Relaxed structures: amorphous Si53Al34Ca13 oxynitride with 20% N

A learned potential made each cell by melting and quenching, and DFT then relaxed it at 0 K.

A cell of the glass, with its volume free (Al14Ca5N12O50Si21), relaxed in r2SCAN+rVV10:
102
Lattice="11.1134 0 0 0 11.1134 0 0 0 11.1134" pbc="T T T"
Al 5.835 5.358 0.135
N 1.538 6.649 0.424
O 10.781 10.776 0.427
Al 4.64 9.95 0.456
Si 2.73 5.449 0.659
O 3.729 2.367 0.816
O 5.991 11.026 0.775
Si 2.697 1.196 1.132
O 7.239 5.438 1.16
N 4.33 5.778 1.152
O 8.629 0.502 1.268
O 9.934 5.362 1.293
O 4.219 8.516 1.28
Al 0.39 5.964 1.661
O 3.468 10.975 1.717
O 1.748 4.675 1.829
Si 7.089 0.353 1.858
Si 8.543 5.617 2.044
O 1.524 1.722 2.124
Si 4.487 7.182 2.113
O 6.957 1.724 2.707
Ca 10.758 0.301 2.754
O 5.978 7.521 2.809
Al 1.533 3.293 2.925
O 8.759 7.053 2.868
O 7.138 10.181 2.916
N 0.393 7.127 3.057
O 8.417 4.381 3.25
O 10.993 3.493 3.411
O 3.471 6.939 3.357
Si 10.068 7.805 3.534
Si 6.293 8.937 3.559
O 10.086 9.438 3.626
Al 3.696 10.874 3.555
Al 7.293 2.987 3.842
O 4.777 9.518 3.915
Al 1.903 7.145 4.035
O 2.058 0.013 4.167
N 2.878 3.43 4.222
N 4.697 1.048 4.284
Si 4.378 2.611 4.34
Si 9.71 3.866 4.292
N 5.734 3.569 4.712
N 8.793 2.541 4.896
O 1.454 5.704 5.136
O 6.896 8.76 5.054
O 0.087 1.432 5.243
O 9.941 7.672 5.224
O 2.451 8.31 5.241
Ca 6.661 11.107 5.328
Si 2.597 4.579 5.436
O 9.973 5.006 5.356
Ca 4.675 7.693 5.422
O 9.076 11.026 5.404
O 6.394 6.121 5.501
Si 1.37 0.422 5.584
Al 10.071 9.548 5.564
O 3.96 5.453 5.74
Si 9.641 1.384 5.801
Si 5.547 4.841 5.835
Al 10.93 6.252 6.097
N 0.612 10.129 6.136
Ca 7.983 7.136 6.464
Si 1.635 8.863 6.541
O 2.359 1.246 6.596
O 2.336 3.92 6.893
N 0.813 7.523 7.121
O 5.557 4.504 7.419
O 7.314 10.827 7.395
O 9.607 1.499 7.467
O 9.555 8.931 7.509
O 9.816 6.337 7.616
O 2.798 9.474 7.573
Si 2.45 2.445 7.733
O 4.694 7.639 7.89
Si 10.566 7.694 8.103
Al 8 0.996 8.409
O 7.071 2.37 8.408
Ca 3.574 5.455 8.389
Al 8.162 9.66 8.403
O 1.075 2.532 8.545
O 7.214 8.21 8.522
Al 5.636 3.189 8.578
N 3.863 2.574 8.65
Si 3.589 8.656 8.7
Al 10.846 1.528 8.812
O 0.38 11.004 9.013
Si 5.788 7.945 9.207
O 2.597 7.461 9.275
O 10.983 7.835 9.669
N 8.491 10.838 9.699
N 4.754 9.251 9.782
O 5.839 6.595 10.023
O 5.461 3.918 10.25
O 9.934 1.815 10.293
Al 3.837 3.134 10.39
O 2.81 4.562 10.41
Si 1.37 7.762 10.35
Si 0.932 10.71 10.468
O 1.713 9.317 10.717
O 2.042 0.717 10.849
Si 9.376 0.412 10.908

A cell of the glass, with its volume free (Al13Ca5N13O49Si22), relaxed in r2SCAN+rVV10:
102
Lattice="10.8163 0 0 0 10.8163 0 0 0 10.8163" pbc="T T T"
Ca 3.673 1.041 0.046
N 7.147 4.084 0.011
Ca 10.781 5.433 0.193
O 8.102 6.737 0.214
Si 7.314 8.205 0.244
Al 4.281 8.545 0.358
Si 0.101 9.071 0.529
O 1.454 2.187 0.867
Al 10.802 1.171 1.078
Si 7.64 5.37 1.091
O 4.849 10.048 1.103
O 9.488 2.424 1.209
O 1.476 9.403 1.316
O 3.827 5.152 1.45
O 9.755 8.688 1.598
N 7.122 8.78 1.823
N 9.057 4.962 2.023
O 6.389 5.853 1.96
O 0.638 6.15 2.13
O 6.557 0.729 2.189
Si 6.006 10.011 2.21
N 4.277 7.632 2.287
O 3.355 1.199 2.395
Si 1.959 1.926 2.417
Si 4.848 6.02 2.389
Si 9.062 3.354 2.572
Si 8.579 8.693 2.724
O 7.5 3.06 2.79
N 0.643 0.826 2.891
Al 1.36 9.895 2.991
Al 10.074 6.234 3.17
Si 6.599 1.872 3.329
Ca 2.303 5.851 3.4
O 1.921 3.216 3.471
O 8.787 7.351 3.563
O 8.455 10.067 3.561
O 5.194 2.482 3.734
Si 4.113 8.578 3.674
O 5.377 9.714 3.726
O 9.89 2.873 3.848
O 4.582 5.3 3.822
O 2.901 9.681 3.758
O 0.202 9.077 3.998
Al 10.596 1.383 4.473
Ca 4.05 0.715 4.699
O 7.141 1.195 4.697
Al 4.932 3.884 4.768
N 0.283 6.501 4.869
O 3.926 7.608 4.942
Si 8.084 10.726 4.992
Si 2.066 3.134 5.128
Si 0.218 8.145 5.294
N 9.575 0.403 5.634
O 1.293 1.674 5.602
N 3.563 3.203 5.745
O 0.93 4.127 5.681
O 6.333 4.162 5.74
O 1.723 8.582 5.993
O 7.323 9.747 5.986
Si 0.693 5.616 6.271
Al 3.293 7.423 6.543
N 9.905 8.447 6.577
O 2.231 6.004 6.782
Si 9.939 10.158 6.904
Si 7.004 4.206 7.16
O 3.349 10.151 7.187
O 8.427 3.452 7.255
Si 1.11 1.543 7.391
N 10.212 5.532 7.438
Al 8.865 6.96 7.388
Si 1.842 9.53 7.357
N 0.65 10.704 7.492
O 10.77 2.633 7.663
O 7.272 5.761 7.652
Al 7.232 9.609 7.687
N 4.625 7.839 7.756
Ca 3.301 3.868 7.994
Si 9.809 3.913 7.972
O 2.395 1.888 8.229
O 7.587 7.964 8.178
O 8.856 10.408 8.174
O 6.034 3.506 8.301
Si 4.427 9.456 8.312
O 5.797 10.32 8.278
O 1.866 8.307 8.36
Al 6.022 6.995 8.611
O 5.158 5.589 9.528
O 9.657 3.884 9.606
O 1.997 5.394 9.689
Al 1.839 7.222 9.662
Si 5.761 4.054 9.835
O 3.743 9.703 9.773
Si 8.918 10.703 9.861
O 8.186 1.302 9.953
O 4.309 3.42 10.228
O 5.884 7.931 10.328
O 8.031 9.418 10.262
O 0.304 7.745 10.401
Al 8.513 2.885 10.517
Al 3.574 5.447 10.583
O 3.27 7.237 10.626
N 10.397 10.625 10.692

A cell of the glass, with its volume free (Al14Ca5N12O48Si20), relaxed in r2SCAN+rVV10:
99
Lattice="10.8631 0 0 0 10.8631 0 0 0 10.8631" pbc="T T T"
Si 4.593 3.47 0.034
O 1.707 6.09 0.168
O 5.727 10.745 0.305
O 7.76 4.776 0.366
Ca 5.953 6.293 0.582
Al 2.223 7.71 0.575
O 3.029 10.613 0.635
O 4.383 1.995 0.726
O 4.612 4.691 1.02
Si 4.421 0.438 1.098
O 3.965 7.988 1.141
Ca 7.593 9.844 1.123
O 0.847 1.831 1.276
Ca 9.333 5.104 1.801
O 8.007 6.937 1.904
O 1.398 8.344 1.999
Si 4.458 8.832 2.438
O 6.077 8.414 2.505
O 4.556 10.481 2.523
Si 1.349 2.369 2.748
O 2.756 3.088 2.67
O 7.603 0.371 3.06
O 5.619 2.519 3.076
O 8.436 3.251 3.147
Si 7.415 7.718 3.136
Al 7.187 2.083 3.431
O 0.259 3.398 3.361
Si 1.792 8.229 3.525
Al 4.201 3.292 3.588
O 8.469 8.9 3.56
O 1.403 1.058 3.71
N 3.573 8.276 3.799
O 4.472 5.104 3.925
O 1.568 6.724 4.129
Al 9.699 3.699 4.246
Si 8.473 10.417 4.153
O 9.884 0.269 4.26
O 9.584 5.477 4.313
O 7.039 6.875 4.478
Al 3.097 6.022 4.593
N 1.096 9.296 4.609
Si 0.603 0.071 4.697
Al 5.642 5.764 5.074
O 3.776 2.731 5.241
O 5.675 9.129 5.222
O 7.355 1.847 5.258
Al 8.289 5.885 5.404
Si 4.161 8.506 5.419
O 2.265 4.876 5.634
N 6.936 4.714 5.715
O 7.91 10.248 5.738
O 9.285 3.3 5.967
N 4.305 6.844 5.95
Si 7.619 3.29 6.09
Ca 0.414 6.172 6.076
Si 2.999 3.611 6.33
Si 1.58 9.522 6.305
N 0.835 0.18 6.379
N 3.334 9.617 6.412
Si 6.655 9.4 6.456
Al 7.41 0.921 6.864
O 9.121 6.259 6.863
O 1.096 8.179 7.11
O 4.346 4.327 7.201
O 7.068 8.062 7.212
Ca 10.824 1.997 7.398
O 6.851 2.596 7.395
N 1.956 3.046 7.489
N 6.108 10.605 7.536
Al 4.232 10.825 7.478
Al 4.137 6.065 7.694
O 8.82 1.03 7.906
O 4.185 1.716 8.04
Al 5.336 3.146 8.103
Si 9.282 5.856 8.467
O 2.607 6.158 8.506
O 5.613 6.355 8.612
O 8.497 4.403 8.716
Si 6.812 7.429 8.71
Al 1.326 7.464 8.734
Si 2.734 2.307 8.754
N 0.055 6.012 8.774
O 4.079 10.231 9.142
O 8.239 6.895 9.231
Si 8.76 0.987 9.541
Al 6.002 10.19 9.515
N 1.929 1.023 9.55
N 5.887 3.538 9.75
Al 1.409 5.014 9.679
O 3.278 3.491 9.8
O 6.322 8.483 9.828
N 1.84 8.772 9.918
O 7.838 10.585 9.89
O 0.616 3.36 9.978
Si 7.565 3.799 9.989
Si 2.596 10.265 9.973
O 10.276 0.905 10.108
O 8.202 2.319 10.246
Si 0.709 1.831 10.539

A cell of the glass, with its volume free (Al14Ca5N12O50Si21), relaxed in r2SCAN+rVV10:
102
Lattice="10.6727 0 0 0 10.6727 0 0 0 10.6727" pbc="T T T"
Si 3.573 1.749 0.45
Si 10.102 9.263 0.605
N 9.718 0.272 0.686
Si 8.051 0.788 0.777
O 2.163 1.001 0.809
O 2.446 5.334 0.937
Si 6.265 6.675 0.985
N 4.847 7.595 0.959
O 8.948 8.202 1.044
Si 1.681 6.793 1.054
O 7.958 2.43 1.23
O 0.095 6.543 1.168
Al 6.166 3.094 1.342
O 6.02 5.039 1.331
Al 9.464 3.427 1.457
O 4.602 2.189 1.667
O 0.66 9.301 1.663
Al 0.792 0.434 1.781
O 8.877 5.046 1.934
Si 9.244 6.767 1.874
O 7.313 0.082 2.041
O 7.359 6.857 2.207
O 2.297 7.437 2.419
O 10.431 2.376 2.469
Al 4 7.565 2.536
Al 7.234 5.116 2.844
O 6.478 3.483 3.072
O 9.582 7.031 3.489
N 0.997 0.449 3.608
Ca 4.16 3.428 3.641
Si 7.508 0.051 3.662
Si 10.369 1.563 3.919
O 3.811 0.347 3.998
O 8.998 0.691 3.966
N 4.8 7.035 4.033
Ca 0.693 8.617 4.014
O 7.25 9.18 4.028
O 0.177 4.942 4.181
N 6.462 1.108 4.508
O 2.853 5.009 4.536
N 7.934 4.982 4.507
Si 9.506 5.701 4.538
Si 2.339 0.834 4.567
O 2.465 2.468 4.712
Al 7.012 2.971 4.729
Al 6.098 8.145 4.822
Al 1.28 3.844 4.968
Si 3.432 6.459 5.01
Si 5.074 0.339 5.105
O 10.636 2.524 5.151
O 2.325 7.63 5.154
O 5.502 3.47 5.548
O 5.198 9.467 5.649
O 9.606 8.955 5.667
O 7.178 7.241 5.949
O 2.12 10.618 5.926
N 9.489 6.242 6.233
O 7.958 3.294 6.301
Al 7.618 5.225 6.349
O 4.409 1.189 6.35
Si 8.699 7.776 6.378
O 4.085 6.445 6.535
O 1.264 4.421 6.695
O 8.154 0.665 6.877
Si 4.98 2.628 6.867
Ca 3.435 8.669 6.903
Al 9.29 10.082 7.041
Si 7.884 2.119 7.448
Al 0.313 5.863 7.393
Al 1.584 0.363 7.496
N 3.853 3.671 7.537
Al 4.629 5.337 7.715
O 10.591 0.158 7.816
Si 2.209 3.592 7.803
O 6.436 5.195 7.775
O 8.469 8.617 7.777
N 6.238 2.159 7.937
O 1.116 7.353 7.875
O 1.738 2.054 8.036
O 9.018 2.618 8.548
O 2.154 9.69 8.518
O 9.961 5.164 8.557
O 4.665 8.259 8.882
O 1.878 4.666 9.014
Si 1.37 8.371 9.12
Ca 6.792 8.921 9.298
Si 9.319 4.023 9.409
Si 5.956 1.648 9.543
Ca 0.114 1.464 9.614
Al 6.408 4.975 9.635
N 4.359 5.627 9.599
O 10.645 8.825 9.811
O 4.452 1.032 9.931
N 7.147 0.573 10.053
O 8.002 4.504 10.098
Si 4.066 7.358 10.065
O 5.902 3.176 10.249
Si 2.996 4.709 10.211
O 6.826 6.734 10.156
N 2.341 7.592 10.319
O 3.117 3.155 10.5
O 10.295 3.44 10.594

A cell of the glass, with its volume free (Al12Ca6N12O48Si21), relaxed in r2SCAN+rVV10:
99
Lattice="10.7649 0 0 0 10.7649 0 0 0 10.7649" pbc="T T T"
O 4.037 2.58 0.122
Si 6.654 6.894 0.127
Si 1.899 6.158 0.226
O 2.464 10.473 0.157
O 2.366 4.536 0.349
O 5.798 8.27 0.45
O 8.251 9.528 0.606
O 5.658 0.388 0.702
Ca 9.454 5.765 0.722
O 9.403 3.344 1.119
Al 6.601 9.746 1.212
Si 3.245 3.474 1.26
O 7.395 6.618 1.542
Al 10.355 9.557 1.455
O 10.185 0.702 1.576
O 1.516 6.489 1.816
O 2.327 2.363 1.949
Ca 4.247 6.869 1.9
O 6.817 3.437 2.069
N 9.867 7.793 2.059
O 4.229 4.269 2.259
Si 8.382 3.302 2.416
O 1.137 9.137 2.432
Ca 2.719 10.683 2.442
Si 0.651 7.582 2.725
Al 8.133 7.857 2.651
O 4.196 8.928 2.908
N 6.893 9.216 2.908
O 8.706 4.786 3.132
Si 9.964 1.123 3.156
Al 5.634 3.862 3.249
N 8.686 2.096 3.508
Al 1.868 2.64 3.627
O 1.692 4.356 3.657
O 9.655 10.347 3.726
Si 5.49 9.29 3.816
O 0.59 1.526 3.853
O 3.663 6.31 4.123
O 3.186 1.719 4.326
N 6.126 5.355 4.28
Si 7.869 5.5 4.329
N 8.248 7.112 4.325
N 1.054 6.958 4.352
O 5.685 2.592 4.497
Si 2.163 5.61 4.525
O 5.174 10.755 4.492
Si 4.626 1.45 4.946
Si 5.03 6.421 5.043
N 5.694 8.086 5.213
Si 9.414 10.037 5.267
Si 7.465 7.892 5.538
Ca 7.963 2.472 5.629
Si 0.901 8.065 5.631
O 1.932 9.314 5.649
O 7.864 9.491 5.64
O 8.373 4.762 5.748
O 10.197 8.718 5.676
O 2.471 5.03 5.98
O 9.255 0.517 6.277
O 4.525 1.494 6.583
O 4.608 6.432 6.655
N 7.798 7.123 7.02
Al 5.068 8.369 7.101
O 5.925 10.105 7.166
Al 7.809 10.54 7.216
Si 8.364 5.495 7.257
O 1.096 7.61 7.261
Al 3.453 5.26 7.408
Al 2.052 9.318 7.395
Si 5.528 0.849 7.675
N 7.153 1.456 7.714
O 9.864 5.586 7.807
O 3.597 8.817 7.838
O 7.278 4.686 8.122
O 4.424 4.124 8.32
Al 0.622 6.19 8.338
O 1.551 10.598 8.402
O 2.047 5.204 8.456
Si 7.538 7.934 8.515
O 5.925 7.995 8.602
N 8.329 9.424 8.565
O 4.752 0.845 9.113
Si 7.853 2.18 9.141
Ca 2.442 3.038 9.121
Al 5.923 4.367 9.219
O 9.234 3.001 9.251
O 7.95 7.045 9.848
Si 1.182 0.025 9.984
N 6.504 2.746 9.991
Ca 4.044 9.123 9.995
Si 8.997 10.019 9.991
O 8.594 0.888 10.052
O 0.776 1.651 10.104
O 0.512 6.331 10.144
O 5.754 5.649 10.448
N 10.618 9.784 10.374
Si 5.336 1.647 10.48
Al 9.93 2.06 10.741
O 3.124 7.128 10.693

A cell of the glass, with its volume free (Al14Ca5N12O48Si20), relaxed in r2SCAN+rVV10:
99
Lattice="10.7138 0 0 0 10.7138 0 0 0 10.7138" pbc="T T T"
O 7.346 7.485 0.073
Si 8.481 1.12 0.195
Si 2.456 6.233 0.323
N 3.96 7.022 0.288
O 5.141 9.327 0.456
Si 0.872 0.308 0.642
Si 8.542 6.51 0.553
Al 10.688 8.217 0.672
Si 4.567 2.664 0.818
O 0.906 3.717 0.899
O 5.083 4.238 0.927
N 5.619 1.36 1.001
O 8.307 5.087 1.435
O 1.721 1.315 1.527
N 0.821 9.576 1.462
O 9.498 7.348 1.564
Al 4.468 8.155 1.709
O 8.412 1.494 1.762
N 2.482 5.53 1.914
Al 4.327 5.404 2.128
O 3.722 2.552 2.255
Si 1.209 4.494 2.311
Al 6.825 1.283 2.397
O 3.328 9.143 2.551
O 5.075 6.887 2.757
Si 1.774 9.383 2.864
Si 8.935 5.045 2.964
N 10.604 5.281 3.046
Al 2.33 1.519 3.164
O 6.124 2.683 3.432
O 6.947 0.096 3.617
O 1.589 3.283 3.562
Si 4.469 2.908 3.686
O 8.492 3.623 3.654
O 1.599 0.006 3.845
O 4.378 4.511 3.752
O 8.094 6.113 3.838
O 1.138 8.201 3.786
Al 0.486 6.632 4.208
O 7.622 8.503 4.396
N 3.688 1.695 4.541
Si 7.243 3.244 4.572
Ca 5.004 6.4 4.917
Si 7.532 10.031 4.858
Si 8.296 7.18 5.032
N 1.749 5.568 5.121
Si 1.52 3.877 5.161
O 9.9 7.353 5.294
O 6.529 4.458 5.412
O 7.421 2.019 5.545
Ca 0.509 9.663 5.588
O 8.938 10.338 5.684
O 0.111 3.344 5.781
O 6.443 10.127 6.148
Si 3.466 1.867 6.235
O 2.623 3.284 6.218
N 7.161 6.843 6.338
O 4.606 8.222 6.316
O 8.902 4.919 6.362
Al 6.32 1.149 6.61
Si 7.347 5.182 6.686
Si 1.815 6.039 6.749
O 1.743 7.783 6.699
O 4.926 2.082 6.903
Si 10.224 4.208 7.048
O 2.736 0.701 7.13
Al 6.331 8.331 7.208
Si 3.355 7.931 7.32
O 3.371 6.21 7.401
Al 8.679 10.584 7.456
N 0.615 5.317 7.638
O 10.366 0.339 7.833
O 7.546 1.194 7.877
O 6.866 4.347 8.027
O 9.463 3.273 8.142
O 7.896 9.069 8.064
Al 7.807 2.845 8.456
Ca 10.571 7.203 8.658
O 5.655 7.602 8.679
N 3.19 8.866 8.671
Al 3.2 10.678 8.696
O 1.023 2.608 9.031
Si 0.354 1.132 9.068
O 4.867 0.253 9.264
Ca 4.941 5.367 9.411
O 1.658 0.246 9.751
Al 4.504 8.294 9.796
O 2.621 5.039 9.905
O 9.238 5.925 9.918
Al 8.029 8.879 9.892
O 9.782 8.785 9.99
O 7.953 2.509 10.149
Al 2.047 3.415 10.205
O 3.56 2.553 10.293
Ca 9.742 3.864 10.44
N 10.177 0.979 10.542
N 7.46 10.523 10.477
Si 5.774 0.08 10.613
O 1.129 7.086 10.66
